Relaxed structures: I41/amd Sn(101) on C2/m Nb2Se(001)

5 cells of Sn(101) on 4 of Nb2Se(001), with [10-1] along [010]; the film is strained by +3.1% and −4.1% in the plane and +1.3% along its normal. The learned potential PET-MAD placed the film on the substrate, for up to three pairs of terminations. DFT then relaxed up to 6 Å on each side of the interface, with the rest of the substrate held and the rest of the film rigid, and the same atoms of each slab alone.

The interface (Nb64Se32Sn50), relaxed in r2SCAN+rVV10:
146
Lattice="6.8528 0 0 -3.4264 13.9953 0 0 0 44.8" pbc="T T F"
Se -0.004 1.234 7.021
Se 3.422 1.234 7.021
Se -1.717 8.232 7.021
Se 1.709 8.232 7.021
Nb 1.709 3.225 7.242
Nb 5.135 3.225 7.242
Nb -0.004 10.222 7.242
Nb 3.422 10.222 7.242
Se -0.004 5.236 7.414
Se 3.423 5.236 7.414
Se -1.717 12.234 7.414
Se 1.709 12.234 7.414
Nb 1.711 0.485 9.064
Nb 5.137 0.485 9.064
Nb -0.002 7.483 9.064
Nb 3.424 7.483 9.064
Nb -0.004 2.92 9.284
Nb 3.423 2.92 9.284
Nb -1.717 9.917 9.284
Nb 1.71 9.917 9.284
Nb 1.709 5.219 9.473
Nb 5.135 5.219 9.473
Nb -0.004 12.216 9.473
Nb 3.422 12.216 9.473
Nb 0 0.61 11.39
Nb 3.426 0.61 11.39
Nb -1.713 7.608 11.39
Nb 1.713 7.608 11.39
Nb 1.713 2.841 11.582
Nb 5.14 2.841 11.582
Nb 0 9.839 11.582
Nb 3.426 9.839 11.582
Nb 0 5.236 11.795
Nb 3.426 5.236 11.795
Nb -1.713 12.234 11.795
Nb 1.713 12.234 11.795
Se 1.713 0.57 13.38
Se 5.14 0.57 13.38
Se 0 7.568 13.38
Se 3.426 7.568 13.38
Se 1.713 4.571 13.784
Se 5.14 4.571 13.784
Se 0 11.569 13.784
Se 3.426 11.569 13.784
Nb 0 2.57 13.945
Nb 3.426 2.57 13.945
Nb -1.713 9.568 13.945
Nb 1.713 9.568 13.945
Nb 1.713 3.608 16.231
Nb 5.14 3.608 16.231
Nb 0 10.606 16.231
Nb 3.426 10.606 16.231
Se 0 1.607 16.392
Se 3.426 1.607 16.392
Se -1.713 8.604 16.392
Se 1.713 8.604 16.392
Se 0 5.608 16.797
Se 3.426 5.608 16.797
Se -1.713 12.605 16.797
Se 1.713 12.605 16.797
Nb 1.713 0.942 18.381
Nb 5.14 0.942 18.381
Nb 0 7.939 18.381
Nb 3.426 7.939 18.381
Nb 0 3.337 18.595
Nb 3.426 3.337 18.595
Nb -1.713 10.334 18.595
Nb 1.713 10.334 18.595
Nb 1.714 5.573 18.785
Nb 5.141 5.571 18.783
Nb 0.001 12.582 18.781
Nb 3.429 12.58 18.78
Nb 0.008 1.046 20.701
Nb 3.423 1.051 20.689
Nb -1.711 8.008 20.7
Nb 1.719 8.009 20.707
Nb 1.711 3.27 20.903
Nb 5.142 3.275 20.905
Nb 0.01 10.27 20.871
Nb 3.42 10.273 20.877
Nb 3.431 5.649 21.08
Nb -0.007 5.654 21.068
Nb -1.713 12.696 21.052
Nb 1.718 12.699 21.059
Se 1.723 1.032 22.702
Se 5.133 1.036 22.668
Se 0.001 7.977 22.696
Se 3.435 7.985 22.693
Se 1.701 4.99 23.069
Se 5.146 4.962 23.118
Nb -1.689 10.012 23.072
Nb 1.699 10.008 23.095
Se 0.008 12.037 23.057
Se 3.429 12.029 23.054
Nb 3.413 2.988 23.244
Nb 0.007 2.974 23.253
Sn 3.457 9.875 25.523
Sn -0.081 9.875 25.628
Sn -0.229 1.264 25.652
Sn 3.749 1.545 25.879
Sn 3.15 4.432 25.854
Sn 0.277 4.161 26.058
Sn -0.211 7.033 26.212
Sn -0.237 12.716 26.279
Sn 3.726 7.187 26.569
Sn 3.706 12.553 26.631
Sn 1.582 1.683 28.069
Sn 5.01 4.066 28.204
Sn -1.749 9.896 28.513
Sn 1.598 7.079 28.605
Sn 1.581 12.667 28.647
Sn -1.436 6.927 29.236
Sn -1.426 12.866 29.3
Sn 5.601 1.476 29.518
Sn 2.136 4.248 29.516
Sn 2.222 9.86 29.488
Sn 3.155 1.474 31.296
Sn -0.271 4.273 31.296
Sn 3.155 7.072 31.296
Sn -0.271 9.871 31.296
Sn 3.155 12.671 31.296
Sn 0.277 1.474 32.276
Sn 3.703 4.273 32.276
Sn 0.277 7.072 32.276
Sn 3.703 9.871 32.276
Sn 0.277 12.67 32.276
Sn 4.748 1.47 34.114
Sn 1.322 4.269 34.114
Sn 4.748 7.068 34.114
Sn 1.322 9.867 34.114
Sn -2.104 12.666 34.114
Sn 1.877 1.472 35.157
Sn 5.303 4.271 35.157
Sn 1.877 7.07 35.157
Sn -1.549 9.869 35.157
Sn 1.877 12.668 35.157
Sn 6.158 1.472 36.912
Sn 2.732 4.271 36.912
Sn -0.695 7.071 36.912
Sn 2.732 9.87 36.912
Sn -0.695 12.669 36.912
Sn 3.352 1.472 37.862
Sn -0.074 4.271 37.862
Sn 3.352 7.07 37.862
Sn -0.074 9.869 37.862
Sn 3.352 12.668 37.862

The strained slab of I41/amd Sn(101) alone (Sn50), relaxed in r2SCAN+rVV10:
50
Lattice="6.8528 0 0 -3.4264 13.9953 0 0 0 25.6" pbc="T T F"
Sn 0.067 1.48 6.645
Sn 0.07 7.077 6.637
Sn 0.068 12.676 6.647
Sn 3.489 4.279 6.653
Sn 3.487 9.877 6.665
Sn 4.1 1.475 7.661
Sn 0.667 4.274 7.659
Sn 4.106 7.071 7.66
Sn 0.66 9.87 7.659
Sn -2.752 12.674 7.659
Sn 1.524 1.478 9.361
Sn 4.952 4.273 9.366
Sn 1.524 7.073 9.355
Sn -1.902 9.873 9.375
Sn 1.526 12.67 9.363
Sn 5.51 1.466 10.474
Sn 2.083 4.27 10.473
Sn -1.341 7.065 10.476
Sn 2.081 9.863 10.471
Sn -1.342 12.669 10.474
Sn 3.119 1.457 12.32
Sn -0.307 4.256 12.32
Sn 3.119 7.055 12.32
Sn -0.307 9.854 12.32
Sn 3.119 12.653 12.32
Sn 0.241 1.457 13.3
Sn 3.667 4.256 13.3
Sn 0.241 7.055 13.3
Sn 3.667 9.854 13.3
Sn 0.241 12.653 13.3
Sn 4.713 1.452 15.138
Sn 1.286 4.251 15.138
Sn 4.713 7.05 15.138
Sn 1.286 9.849 15.138
Sn -2.14 12.648 15.138
Sn 1.841 1.454 16.181
Sn 5.267 4.253 16.181
Sn 1.841 7.053 16.181
Sn -1.585 9.852 16.181
Sn 1.841 12.651 16.181
Sn 6.122 1.455 17.936
Sn 2.696 4.254 17.936
Sn -0.731 7.053 17.936
Sn 2.696 9.852 17.936
Sn -0.731 12.651 17.936
Sn 3.316 1.455 18.886
Sn -0.11 4.254 18.886
Sn 3.316 7.053 18.886
Sn -0.11 9.852 18.886
Sn 3.316 12.651 18.886
